Relaxed structures: Fm-3m Pd(100) on I-42m Cu2ZnGeSe4(001)

4 cells of Pd(100) on 1 of Cu2ZnGeSe4(001), with [01-1] along [100]; the film is strained by +0.9% and +0.9% in the plane and −1.4% along its normal. The learned potential PET-MAD placed the film on the substrate, for up to three pairs of terminations. DFT then relaxed up to 6 Å on each side of the interface, with the rest of the substrate held and the rest of the film rigid, and the same atoms of each slab alone.

The interface (Cu8Ge4Pd24Se16Zn4), relaxed in r2SCAN+rVV10:
56
Lattice="5.5615 0 0 0 5.5615 0 0 0 44.8" pbc="T T F"
Cu 2.776 0.016 6.501
Se 4.402 1.509 6.69
Se 1.171 4.062 6.691
Zn 2.779 2.779 8.102
Ge 5.56 5.56 8.162
Se 1.375 1.36 9.6
Se 4.185 4.201 9.6
Cu 2.781 0 10.942
Cu 0 2.781 10.942
Se 4.144 1.417 12.286
Se 1.417 4.144 12.286
Zn 0 0 13.726
Ge 2.781 2.781 13.726
Se 1.417 1.417 15.165
Se 4.144 4.144 15.165
Cu 2.781 0 16.51
Cu 0 2.781 16.51
Se 4.198 1.363 17.855
Se 1.363 4.198 17.855
Ge 0 0 19.294
Zn 2.781 2.781 19.294
Se 1.363 1.363 20.733
Se 4.198 4.198 20.733
Cu 2.781 0 22.08
Cu 0 2.781 22.063
Se 4.156 1.419 23.405
Se 1.404 4.144 23.405
Zn 5.56 0 24.846
Ge 2.779 2.78 24.878
Se 1.566 1.223 26.315
Se 3.998 4.332 26.316
Cu 5.557 2.772 27.093
Pd 1.393 1.355 28.756
Pd 4.149 1.371 28.796
Pd 1.401 4.168 28.798
Pd 4.157 4.183 28.757
Pd 2.776 2.769 30.71
Pd 5.556 2.769 30.703
Pd 2.776 5.55 30.722
Pd 5.556 5.55 30.709
Pd 1.383 1.38 32.634
Pd 4.169 1.381 32.614
Pd 1.383 4.157 32.614
Pd 4.168 4.158 32.634
Pd 2.776 2.769 34.525
Pd 5.556 2.769 34.525
Pd 2.776 5.55 34.525
Pd 5.556 5.55 34.525
Pd 1.385 1.378 36.427
Pd 4.166 1.378 36.427
Pd 1.385 4.159 36.427
Pd 4.166 4.159 36.427
Pd 2.776 2.769 38.318
Pd 5.557 2.769 38.318
Pd 2.776 5.55 38.318
Pd 5.557 5.55 38.318

The strained slab of Fm-3m Pd(100) alone (Pd24), relaxed in r2SCAN+rVV10:
24
Lattice="5.5615 0 0 0 5.5615 0 0 0 23.04" pbc="T T F"
Pd 1.391 1.38 6.776
Pd 4.172 1.379 6.777
Pd 1.388 4.16 6.776
Pd 4.169 4.159 6.776
Pd 2.777 2.768 8.667
Pd 5.558 2.77 8.668
Pd 2.777 5.549 8.667
Pd 5.558 5.55 8.667
Pd 1.385 1.377 10.57
Pd 4.166 1.379 10.569
Pd 1.386 4.158 10.57
Pd 4.166 4.158 10.57
Pd 2.776 2.765 12.472
Pd 5.556 2.765 12.472
Pd 2.776 5.546 12.472
Pd 5.556 5.546 12.472
Pd 1.385 1.374 14.373
Pd 4.166 1.374 14.373
Pd 1.385 4.155 14.373
Pd 4.166 4.155 14.373
Pd 2.776 2.765 16.264
Pd 5.557 2.765 16.264
Pd 2.776 5.546 16.264
Pd 5.557 5.546 16.264
